Relaxed structures from a DFT study of an adlayer of NO on Si-terminated IrSi(011) (axes b < a < c)

They can include metastable forms and reference structures, such as a clean host or a free molecule. Learned potentials proposed many of the starting structures, and made any amorphous part.

A slab (Ir48N16O16Si48), relaxed in rev-vdW-DF2 with the first 48 atoms held:
128
Lattice="13.176 0 0 -5.5698 11.9409 0 0 0 22.5" pbc="T T F"
Si 6.923 2.416 6
Si -0.296 2.818 6
Si 2.237 5.401 6
Si 8.194 5.803 6
Si -2.449 8.386 6
Si 3.507 8.788 6
Si 6.04 11.371 6
Si -1.179 11.774 6
Ir 0.398 0.6 6.788
Ir 4.62 2.107 6.788
Ir 8.888 3.585 6.788
Ir -0.066 5.092 6.788
Ir 4.201 6.571 6.788
Ir 8.423 8.078 6.788
Ir -0.485 9.556 6.788
Ir 3.737 11.063 6.788
Ir 6.696 0.194 7.05
Ir 10.963 1.672 7.05
Ir 2.009 3.179 7.05
Ir 6.277 4.657 7.05
Ir -2.677 6.164 7.05
Ir 1.59 7.643 7.05
Ir 5.812 9.15 7.05
Ir -3.096 10.628 7.05
Si 2.703 0.961 7.837
Si 8.66 1.364 7.837
Si 11.193 3.947 7.837
Si 3.973 4.349 7.837
Si 6.506 6.932 7.837
Si -0.713 7.334 7.837
Si 1.82 9.917 7.837
Si 7.777 10.319 7.837
Si 12.434 0.724 8.916
Si 5.215 1.126 8.916
Si 7.747 3.709 8.916
Si 0.528 4.111 8.916
Si 3.061 6.694 8.916
Si 9.018 7.096 8.916
Si -1.625 9.68 8.916
Si 4.331 10.082 8.916
Ir 10.131 0.415 9.704
Ir 1.222 1.894 9.704
Ir 5.444 3.401 9.704
Ir 9.712 4.879 9.704
Ir 0.758 6.386 9.704
Ir 5.025 7.864 9.704
Ir -3.929 9.371 9.704
Ir 0.339 10.849 9.704
Ir 7.54 1.511 9.926
Ir 7.112 5.978 9.926
Ir 6.653 10.457 9.923
Ir 11.776 2.983 9.97
Ir 2.87 4.492 10.049
Ir -1.82 7.471 9.968
Ir 2.418 8.965 10.013
Ir -2.282 11.935 9.962
Si 3.573 2.25 10.841
Si 9.485 2.672 10.829
Si -1.144 5.242 10.797
Si 4.848 5.658 10.762
Si 7.34 8.252 10.773
Si 0.126 8.66 10.794
Si 2.664 11.25 10.803
Si -4.566 11.64 10.772
Si 0.201 2.241 11.806
Si 8.63 5.133 11.818
Si 1.456 5.591 11.818
Si 3.994 8.187 11.844
Si -3.222 8.566 11.792
Si -0.699 11.215 11.825
Si 5.264 11.528 11.835
Si 6.186 2.616 11.864
Ir 6.935 0.4 12.588
Ir 6.329 4.969 12.607
Ir -2.521 6.32 12.643
Ir 6.056 9.318 12.591
Ir 11.109 1.888 12.782
Ir -2.985 10.825 12.756
Ir 2.163 3.366 12.875
Ir 1.66 7.821 12.91
Ir 4.3 1.436 13.033
Ir 3.702 5.954 13.021
Ir 8.086 7.375 13.032
Ir -0.977 8.945 12.979
Ir 3.386 10.33 13.021
Ir 7.541 11.921 12.963
Ir 8.434 2.992 13.056
Ir -0.377 4.437 13.142
Si 9.104 0.721 13.638
Si 4.523 3.744 13.634
Si 10.457 4.119 13.648
Si 5.746 7.147 13.598
Si 1.027 10.162 13.562
Si 1.984 1.058 13.657
Si -0.395 6.763 13.716
Si 8.2 9.725 13.678
N 12.052 0.983 14.399
N 1.011 3.819 14.427
N 2.602 6.863 14.412
N 9.421 6.851 14.358
N -2.067 9.862 14.421
N 5.121 0.745 14.906
N 7.514 3.437 14.905
N 4.119 9.7 14.851
N 5.654 3.916 15.099
N 5.278 8.103 15.11
N 0.658 11.112 15.097
N -2.027 4.604 15.325
N -0.841 6.138 15.414
N 8.308 9.998 15.447
N 2.029 0.929 15.499
N 8.716 1.022 15.476
O 12.33 1.427 15.473
O 9.723 7.177 15.466
O -1.847 10.267 15.521
O 1.124 3.849 15.613
O 2.56 6.923 15.602
O 4.337 10.281 15.848
O 5.362 1.323 15.896
O 8.001 3.917 15.864
O 5.582 4.556 16.107
O 1.277 11.271 16.112
O -3.932 11.931 16.139
O 5.727 8.233 16.208
O 9.42 1.511 16.3
O -1.888 4.073 16.378
O -0.314 6.035 16.474
O 8.064 9.495 16.495

A slab (Ir48N16O16Si48, net moment 1.8 μB), relaxed in rev-vdW-DF2 with the first 48 atoms held:
128
Lattice="13.176 0 0 -5.5698 11.9409 0 0 0 22.5" pbc="T T F"
Si 6.923 2.416 6
Si -0.296 2.818 6
Si 2.237 5.401 6
Si 8.194 5.803 6
Si -2.449 8.386 6
Si 3.507 8.788 6
Si 6.04 11.371 6
Si -1.179 11.774 6
Ir 0.398 0.6 6.788
Ir 4.62 2.107 6.788
Ir 8.888 3.585 6.788
Ir -0.066 5.092 6.788
Ir 4.201 6.571 6.788
Ir 8.423 8.078 6.788
Ir -0.485 9.556 6.788
Ir 3.737 11.063 6.788
Ir 6.696 0.194 7.05
Ir 10.963 1.672 7.05
Ir 2.009 3.179 7.05
Ir 6.277 4.657 7.05
Ir -2.677 6.164 7.05
Ir 1.59 7.643 7.05
Ir 5.812 9.15 7.05
Ir -3.096 10.628 7.05
Si 2.703 0.961 7.837
Si 8.66 1.364 7.837
Si 11.193 3.947 7.837
Si 3.973 4.349 7.837
Si 6.506 6.932 7.837
Si -0.713 7.334 7.837
Si 1.82 9.917 7.837
Si 7.777 10.319 7.837
Si 12.434 0.724 8.916
Si 5.215 1.126 8.916
Si 7.747 3.709 8.916
Si 0.528 4.111 8.916
Si 3.061 6.694 8.916
Si 9.018 7.096 8.916
Si -1.625 9.68 8.916
Si 4.331 10.082 8.916
Ir 10.131 0.415 9.704
Ir 1.222 1.894 9.704
Ir 5.444 3.401 9.704
Ir 9.712 4.879 9.704
Ir 0.758 6.386 9.704
Ir 5.025 7.864 9.704
Ir -3.929 9.371 9.704
Ir 0.339 10.849 9.704
Ir 7.53 1.496 9.924
Ir 7.12 5.992 9.942
Ir -1.832 7.48 9.887
Ir 6.653 10.46 9.934
Ir 11.772 2.966 9.968
Ir 2.397 8.947 9.991
Ir -2.281 11.931 9.96
Ir 2.867 4.499 10.07
Si -1.137 5.236 10.695
Si 4.851 5.659 10.715
Si 3.559 2.245 10.828
Si 9.469 2.666 10.825
Si 7.36 8.246 10.809
Si 0.099 8.644 10.784
Si 2.658 11.231 10.803
Si -4.562 11.63 10.767
Si 0.179 2.186 11.799
Si 8.592 5.133 11.839
Si 1.377 5.564 11.816
Si 3.908 8.16 11.822
Si -3.265 8.456 11.818
Si -0.71 11.176 11.82
Si 5.234 11.505 11.832
Si 6.173 2.557 11.852
Ir -2.478 6.218 12.385
Ir 6.925 0.36 12.598
Ir 6.274 4.939 12.571
Ir 6.028 9.256 12.576
Ir -3.019 10.768 12.749
Ir 11.068 1.861 12.794
Ir 2.12 3.315 12.867
Ir 3.598 5.881 12.905
Ir 7.504 11.902 12.929
Ir 4.274 1.388 12.998
Ir 8.403 2.989 13.036
Ir 1.588 7.776 12.994
Ir -0.995 8.919 12.979
Ir 3.371 10.303 13.015
Ir -0.409 4.378 13.065
Ir 8.081 7.302 13.155
Si 5.635 7.081 13.474
Si 9.075 0.714 13.647
Si 4.459 3.699 13.591
Si 10.416 4.173 13.634
Si 1.013 10.118 13.582
Si 1.964 1.02 13.663
Si -0.538 6.699 13.723
Si 8.15 9.719 13.671
N 12.01 0.957 14.396
N 0.924 3.779 14.397
N 2.553 6.763 14.393
N -2.108 9.848 14.396
N 4.196 9.648 14.802
N 5.078 0.714 14.878
N 7.456 3.503 14.852
N 8.606 6.952 14.91
N 5.58 3.931 15.04
N 5.178 7.889 15.062
N 0.633 11.104 15.089
N 10.995 4.665 15.333
N 8.944 0.814 15.449
N -1.037 6.127 15.408
N 8.218 9.96 15.446
N 1.98 1.01 15.479
O 12.218 1.369 15.495
O -1.946 10.229 15.513
O 1.026 3.841 15.582
O 2.49 6.68 15.58
O 7.917 4.035 15.795
O 9.306 7.121 15.825
O 4.478 10.19 15.804
O 5.287 1.298 15.873
O 5.497 4.596 16.034
O 5.665 7.957 16.147
O 1.215 11.246 16.128
O 1.566 0.182 16.25
O 9.467 1.373 16.369
O 10.984 4.197 16.427
O -0.602 6.158 16.518
O 7.843 9.476 16.476
